Relaxed surfaces of ZnNb10Al4 (P42/mnm)

Miller indices refer to the conventional cell with roughly a = 9.9 Å, c = 5.2 Å. A slab's termination, or an adsorbate's site, needn't be the most stable one. Unless it was free, the lattice is the bulk crystal's, which may come from another functional.

A (211) slab (32 Al, 80 Nb and 8 Zn atoms), relaxed in r2SCAN with the first 46 atoms held:
120
Lattice="11.186 0 0 -4.7722 13.5064 0 0 0 28.4789" pbc="T T F"
Al 6.993 1.02 11.901
Al 1.4 0.895 12.017
Nb 0.64 6.787 11.955
Al 7.345 5.36 12.106
Nb 1.928 9.811 12.084
Nb 4.209 0.478 12.437
Nb -3.065 9.839 12.484
Nb 5.528 3.302 12.719
Nb 5.024 9.355 12.744
Nb 0.535 3.698 12.778
Nb 6.105 12.292 12.754
Al -0.634 11.153 12.993
Nb 8.625 3.005 13.18
Nb 2.898 5.03 13.223
Zn -1.565 5.684 13.42
Zn 1.642 12.437 13.42
Nb 5.157 6.337 13.617
Nb -0.569 8.363 13.661
Al 8.689 0.215 13.847
Nb 3.032 2.012 14.097
Nb 7.521 7.669 14.063
Nb 2.528 8.065 14.122
Nb -2.822 12.582 14.087
Nb -0.065 1.529 14.357
Nb 3.847 10.889 14.404
Al 0.71 6.008 14.734
Nb 6.128 1.557 14.756
Al 6.655 10.473 14.824
Nb 7.415 4.58 14.885
Al 1.062 10.347 14.939
Al 4.607 4.129 15.267
Nb -1.746 9.896 15.321
Al -0.986 4.004 15.383
Al 4.959 8.469 15.472
Nb -0.458 12.92 15.45
Nb 1.822 3.588 15.803
Nb 5.735 12.948 15.85
Nb 8.491 1.895 16.12
Nb 3.142 6.412 16.085
Nb -1.851 6.808 16.144
Nb 2.637 12.465 16.11
Al 1.752 0.756 16.359
Nb 6.239 6.114 16.546
Nb 0.512 8.14 16.589
Zn 4.028 2.04 16.786
Zn 7.235 8.793 16.786
Nb 7.242 2.12 7.645
Nb 8.686 4.576 7.793
Al 0.686 13.301 8.087
Al 0.255 4.384 8.212
Al 5.845 4.389 8.158
Nb 6.17 8.766 8.3
Nb -3.716 11.655 8.352
Al 4.648 11.4 8.558
Nb 3.209 3.561 8.721
Al -0.966 11.357 8.668
Al 9.76 2.274 8.775
Nb 4.455 6.741 8.936
Nb -0.808 6.787 9.074
Nb 1.853 10.845 9.104
Nb 7.914 0.235 9.341
Nb 7.545 6.202 9.378
Nb -2.784 9.222 9.405
Nb 2.924 0.556 9.494
Al 1.758 8.014 9.648
Nb 5.252 1.935 9.807
Nb 6.262 13.344 9.822
Zn 0.836 2.577 10.027
Zn 3.999 9.354 10.084
Nb 7.535 3.239 10.224
Nb 1.887 5.223 10.252
Al 6.254 10.603 10.555
Nb -1.239 4.616 10.687
Nb 4.873 4.967 10.731
Nb -0.407 9.446 10.69
Nb 0.716 12.352 10.736
Nb 6.212 7.791 11.032
Nb -2.485 11.94 10.976
Nb 3.726 11.983 11.339
Al 3.076 2.893 11.389
Nb 9.814 1.44 11.497
Al -2.136 7.377 11.474
Al 3.437 7.266 11.6
Nb 2.765 9.445 17.022
Nb -2.951 11.487 17.07
Al 6.316 3.3 17.22
Nb 5.125 10.771 17.415
Nb -0.433 2.16 17.505
Nb 0.601 5.184 17.467
Nb 0.123 11.196 17.514
Nb 6.212 0.494 17.823
Nb 8.741 4.648 17.796
Al -1.667 9.116 18.029
Al 9.016 0.041 18.141
Nb 3.85 4.634 18.141
Al 3.436 0.024 18.335
Nb 5.047 7.735 18.302
Al 7.85 7.129 18.589
Nb 1.878 2.478 18.71
Al 2.235 7.262 18.657
Nb -4.162 13.129 18.727
Al 2.602 11.513 18.841
Nb -0.633 6.775 19.143
Nb 8.078 2.47 19.267
Nb 6.913 9.886 19.359
Nb 4.979 2.152 19.511
Nb 6.245 5.028 19.462
Nb 0.608 9.542 19.51
Al -0.523 3.87 19.762
Nb -1.894 11.209 19.795
Nb 3.846 9.244 19.94
Zn 1.774 5.041 19.978
Zn 4.958 11.89 20.098
Nb 10.379 1.139 20.227
Nb 0.445 12.506 20.181
Nb 7.374 0.376 20.507
Al 3.944 6.393 20.514
Nb 8.423 5.502 20.635
Nb -2.081 8.405 20.685
Nb 6.44 7.583 20.844

A (201) slab (24 Al, 60 Nb and 6 Zn atoms), relaxed in r2SCAN:
90
Lattice="9.9214 0 0 0 14.3247 0 0 0 25.5623" pbc="T T F"
Nb 9.522 13.966 7.678
Nb 1.063 6.202 7.891
Al 2.464 13.306 7.907
Nb 6.904 0.559 8.002
Nb 8.108 7.438 8.041
Nb 3.597 5.891 8.227
Al 0.546 9.16 8.245
Al 9.139 2.238 8.388
Zn 4.924 12.895 8.398
Nb 1.794 3.339 8.736
Nb 6.255 5.352 8.744
Nb 3.001 10.568 8.74
Al 7.548 12.324 8.77
Nb 5.438 8.239 9.127
Nb 8.996 4.978 9.229
Nb 0.371 11.901 9.191
Nb 4.005 1.036 9.413
Al 2.549 7.957 9.646
Nb 6.725 2.368 9.727
Nb 8.092 9.557 9.685
Nb 1.301 0.588 9.805
Al 4.277 3.881 10.025
Al 5.586 10.982 10.08
Zn 0.006 7.488 10.195
Nb 8.678 0.092 10.327
Nb 1.839 5.251 10.521
Nb 3.127 12.37 10.497
Al 7.381 7.002 10.636
Nb 5.947 13.918 10.834
Nb 9.602 3.064 11.037
Nb 4.638 6.558 10.962
Nb 1.004 10.05 11.092
Al 2.408 2.622 11.447
Nb 6.778 4.348 11.443
Nb 8.127 11.448 11.422
Nb 3.692 9.561 11.584
Al 0.64 12.985 11.81
Zn 4.956 2.165 11.937
Al 9.285 5.689 12.035
Nb 6.235 9.075 12.059
Nb 1.792 7.147 12.336
Nb 3.152 14.312 12.257
Al 7.522 1.707 12.373
Nb 8.897 8.616 12.629
Nb 5.318 12.047 12.731
Nb 0.357 1.287 12.832
Nb 3.936 4.718 12.933
Nb 6.752 6.186 13.226
Al 2.561 11.627 13.189
Nb 8.112 13.346 13.305
Nb 1.274 4.259 13.503
Al 4.324 7.644 13.527
Zn 9.917 11.168 13.626
Al 5.601 0.349 13.753
Nb 8.653 3.773 13.978
Nb 3.166 1.885 14.14
Nb 1.817 8.985 14.119
Al 7.369 10.711 14.115
Nb 5.964 3.283 14.471
Nb 4.641 10.269 14.525
Nb 9.599 6.775 14.6
Nb 0.986 13.74 14.728
Al 2.42 6.332 14.926
Nb 6.8 8.083 15.041
Nb 8.088 0.963 15.066
Nb 3.717 13.241 15.235
Zn 4.967 5.846 15.367
Al 0.625 2.352 15.482
Al 9.237 9.453 15.537
Nb 1.764 10.966 15.835
Nb 6.262 12.745 15.757
Nb 3.131 3.777 15.877
Al 7.509 5.376 15.916
Nb 8.965 12.298 16.149
Nb 4.036 8.356 16.333
Nb 5.331 1.433 16.371
Nb 0.478 5.094 16.435
Al 2.587 1.01 16.793
Nb 7.961 2.765 16.822
Nb 1.294 7.981 16.818
Nb 6.755 9.994 16.827
Zn 9.885 0.438 17.164
Al 4.179 11.096 17.174
Al 5.506 4.174 17.317
Nb 8.558 7.443 17.335
Nb 3.147 5.895 17.522
Nb 1.943 12.775 17.56
Al 7.425 0.028 17.655
Nb 6.023 7.132 17.671
Nb 4.561 13.692 17.884

A (111) slab (48 Al, 120 Nb and 12 Zn atoms), relaxed in r2SCAN:
180
Lattice="11.186 0 0 -4.7722 21.857 0 0 0 27.2601" pbc="T T F"
Zn 11.001 0.143 7.715
Nb -0.089 9.084 7.981
Nb -2.448 19.982 7.989
Al 2.193 1.121 8.198
Al 0.998 6.525 8.166
Al 2.654 8.563 8.168
Al 8.185 8.573 8.225
Al -0.207 12.031 8.228
Al -1.369 17.42 8.174
Al 0.275 19.48 8.173
Al 5.787 19.469 8.201
Nb -0.817 4.467 8.263
Nb 4.292 10.78 8.295
Nb -3.208 15.366 8.299
Nb 1.867 21.717 8.262
Nb 2.278 3.858 8.507
Nb 5.454 4.619 8.475
Nb 5.542 7.864 8.519
Nb -0.071 14.76 8.529
Nb 3.066 15.544 8.487
Nb 3.141 18.788 8.518
Nb 7.9 2.635 8.912
Nb 5.525 13.573 8.945
Nb 4.737 2.282 9.118
Nb 7.585 5.807 9.122
Nb 2.37 13.203 9.132
Nb 5.199 16.731 9.126
Nb -0.298 2.214 9.525
Zn 3.234 6.403 9.498
Nb 6.6 10.734 9.518
Nb -2.664 13.122 9.518
Zn 0.86 17.322 9.505
Nb 4.183 21.673 9.529
Nb -1.258 6.974 9.781
Nb 1.73 10.671 9.784
Nb -3.636 17.886 9.773
Nb -0.661 21.596 9.772
Nb -1.312 10.068 9.877
Nb -3.67 20.966 9.888
Nb 0.991 4.896 10.483
Nb 4.235 8.91 10.489
Nb -1.382 15.814 10.495
Nb 1.85 19.841 10.488
Nb 1.145 8.092 10.729
Nb -1.235 19.002 10.728
Al 6.508 0.861 10.771
Al 9.347 4.387 10.768
Al 4.131 11.788 10.792
Al 6.963 15.307 10.794
Nb 2.076 2.043 10.855
Al 3.778 4.243 10.886
Al 5.461 6.327 10.889
Nb 7.239 8.465 10.854
Nb -0.306 12.977 10.859
Al 1.404 15.167 10.9
Al 3.08 17.255 10.897
Nb 4.864 19.388 10.86
Nb 6.594 3.696 11.054
Nb 4.213 14.623 11.069
Zn 8.778 1.939 11.545
Zn 6.403 12.858 11.553
Nb 10.997 0.152 11.905
Nb 8.612 11.08 11.903
Nb 4.349 1.847 12.201
Nb 7.923 6.284 12.203
Al -1.452 8.434 12.236
Al 0.253 10.547 12.238
Nb 1.966 12.774 12.213
Nb 5.539 17.213 12.211
Al -3.834 19.356 12.236
Al -2.133 21.474 12.234
Al -0.124 3.03 12.368
Al 5.817 10.402 12.375
Al -2.507 13.954 12.376
Al 3.429 21.33 12.37
Nb 2.924 6.654 12.48
Nb 0.533 17.584 12.481
Nb -0.158 5.896 12.581
Nb 3.009 9.821 12.589
Nb -2.541 16.819 12.593
Nb 0.623 20.755 12.584
Nb 5.419 4.642 13.184
Nb 3.04 15.568 13.196
Nb 2.317 4.101 13.28
Nb 5.287 7.79 13.282
Nb -0.07 15.029 13.287
Nb 2.901 18.721 13.284
Nb 6.7 1.762 13.622
Nb 8.51 4.009 13.622
Zn 0.821 8.346 13.63
Nb 4.317 12.683 13.638
Nb 6.127 14.931 13.638
Zn -1.565 19.275 13.63
Nb 1.712 1.664 13.973
Nb 7.54 8.903 13.978
Nb -0.675 12.592 13.981
Nb 5.154 19.829 13.976
Nb 9.787 1.124 14.064
Nb 7.409 12.051 14.076
Nb -1.367 6.871 14.671
Nb 1.8 10.796 14.679
Nb -3.754 17.794 14.676
Nb -0.59 21.731 14.667
Nb -1.282 10.039 14.78
Nb -3.664 20.965 14.779
Al 4.149 2.739 14.884
Al 7.01 6.29 14.885
Al 1.765 13.662 14.892
Al 4.626 17.219 14.89
Nb -0.325 3.918 15.047
Al 1.388 6.145 15.022
Al 3.094 8.258 15.024
Al -0.998 17.075 15.026
Al 0.703 19.193 15.024
Nb 2.516 21.336 15.049
Nb 4.905 10.409 15.057
Nb -2.707 14.845 15.059
Nb 4.216 5.612 15.357
Nb 1.831 16.54 15.355
Zn 6.424 3.834 15.707
Zn 4.05 14.753 15.715
Nb 8.614 2.069 16.191
Nb 6.233 12.996 16.207
Al 0.237 1.525 16.36
Nb 1.948 3.716 16.401
Nb 5.588 8.228 16.406
Al 7.367 10.365 16.371
Al -2.137 12.449 16.375
Nb -0.435 14.65 16.405
Nb 3.191 19.162 16.4
Al 4.975 21.295 16.363
Al 5.864 1.386 16.466
Al 8.697 4.904 16.468
Nb 0.496 8.601 16.531
Al 3.48 12.305 16.492
Al 6.32 15.831 16.489
Nb -1.896 19.547 16.532
Nb 3.024 0.879 16.765
Nb 8.593 7.782 16.771
Nb 0.65 11.797 16.777
Nb 6.205 18.709 16.772
Nb 2.954 6.625 17.383
Nb 0.54 17.584 17.372
Nb -0.088 6.022 17.476
Nb 2.9 9.719 17.479
Nb -2.47 16.954 17.488
Nb 0.506 20.664 17.487
Nb 4.306 3.571 17.743
Nb 6.227 5.958 17.742
Nb 1.939 14.479 17.735
Nb 3.872 16.876 17.731
Zn -1.593 10.29 17.762
Zn -3.99 21.227 17.755
Nb -0.729 3.489 18.129
Nb 5.242 10.885 18.138
Nb -3.095 14.41 18.142
Nb 2.856 21.818 18.134
Nb 7.302 3.12 18.315
Nb 4.927 14.058 18.348
Nb 1.713 1.933 18.732
Nb 7.285 8.828 18.741
Nb 4.915 19.761 18.742
Nb 9.762 1.148 18.773
Nb 7.373 12.074 18.785
Nb -0.637 12.835 18.753
Nb 4.849 1.327 18.961
Al 1.849 4.661 19.032
Nb 8.536 5.912 18.965
Al 4.643 8.119 19.035
Nb 2.458 12.225 18.997
Nb 6.188 16.832 18.998
Al -1.012 8.129 19.092
Al 0.643 10.168 19.094
Al -0.551 15.571 19.062
Al -3.406 19.069 19.087
Al 2.268 19.08 19.059
Al -1.762 21.13 19.086
Nb 1.731 7.609 19.279
Nb -0.683 18.568 19.271
Zn 1.826 16.549 19.545
